Relaxed surfaces of YHf6N9 (R-3)

Miller indices refer to the conventional cell with roughly a = 5.5 Å, c = 24.7 Å. A slab's termination, or an adsorbate's site, needn't be the most stable one. Unless it was free, the lattice is the bulk crystal's, which may come from another functional.

A (0001) slab (24 Hf, 36 N and 4 Y atoms), relaxed in PBEsol:
64
Lattice="5.5635 0 0 0 9.6363 0 0 0 31.5797" pbc="T T F"
Y 0.051 0.01 8.011
N 1.746 0.003 9.339
N 4.707 1.465 9.299
N 4.652 4.819 9.337
N 4.712 8.17 9.29
N 1.881 3.16 9.398
N 1.873 6.457 9.388
Hf 3.754 3.226 10.182
Hf 0.963 4.803 10.181
Hf 3.739 6.422 10.169
Hf 0.959 1.69 10.445
Hf 0.982 7.949 10.425
Hf 3.64 9.625 10.423
N 2.78 1.564 11.746
N 5.559 3.198 11.676
N 2.821 4.81 11.691
N 0.005 6.446 11.712
N 2.792 8.047 11.684
N 5.526 0.001 11.828
Hf 4.625 4.836 13.029
Hf 1.92 3.226 13.123
Hf 1.857 6.364 13.098
Hf 1.818 0.042 13.216
Hf 4.615 1.549 13.179
Hf 4.691 8.021 13.153
N 0.893 1.709 14.132
N 3.8 3.232 14.089
N 0.885 4.746 14.059
N 3.666 6.473 14.082
N 1.031 7.993 14.119
N 3.663 9.539 14.155
Y 5.552 3.306 15.776
Y 2.793 7.937 15.804
N 4.682 1.703 17.425
N 1.889 9.533 17.448
N 1.75 3.249 17.461
N 4.679 4.77 17.498
N 1.897 6.497 17.521
N 4.545 8.011 17.491
Hf 3.73 0.057 18.401
Hf 0.963 1.564 18.364
Hf 3.654 3.221 18.426
Hf 0.925 4.879 18.482
Hf 0.862 8.017 18.456
Hf 3.721 6.406 18.551
N 0.002 0.042 19.833
N 2.819 1.605 19.752
N 5.554 3.195 19.896
N 2.776 4.796 19.868
N 5.524 6.433 19.888
N 2.787 8.044 19.903
Hf 1.823 9.553 21.135
Hf 4.705 1.617 21.157
Hf 1.799 3.293 21.155
Hf 4.606 4.82 21.411
Hf 1.819 6.439 21.398
Hf 4.592 8.016 21.398
N 1.036 1.603 22.241
N 0.908 4.785 22.192
N 3.693 6.423 22.243
N 0.901 8.083 22.181
N 3.638 0.141 22.281
N 3.633 3.072 22.289
Y 2.73 1.596 23.569

A (0001) slab (12 Hf, 18 N and 2 Y atoms), relaxed in PBEsol with the first 11 atoms held:
32
Lattice="5.5635 0 0 -2.7817 4.8181 0 0 0 29.8938" pbc="T T F"
N 0.884 1.688 12.418
N -1.762 3.209 12.418
N 0.878 4.74 12.418
Y 0 3.212 14.104
N -0.878 1.684 15.79
N 1.762 3.216 15.79
N -0.884 4.736 15.79
Hf 3.726 0.05 16.763
Hf 0.962 1.566 16.763
Hf 3.657 3.202 16.763
N 2.782 1.606 18.127
N 1.852 0.005 7.744
N 4.634 1.601 7.744
N 1.86 3.212 7.744
Hf 0.923 1.613 8.559
Hf -1.846 3.212 8.559
Hf 0.923 4.811 8.559
N 0 0 10.097
N 2.782 1.606 10.096
N 0 3.212 10.056
Hf 1.835 0.033 11.396
Hf 4.617 1.572 11.396
Hf 1.893 3.213 11.396
N 0 0 18.21
N 0 3.212 18.254
Hf -0.859 1.612 19.531
Hf 1.816 3.268 19.531
Hf -0.956 4.757 19.531
N 3.649 0.107 20.632
N 1.05 1.605 20.632
N 3.646 3.106 20.632
Y 2.782 1.606 21.974
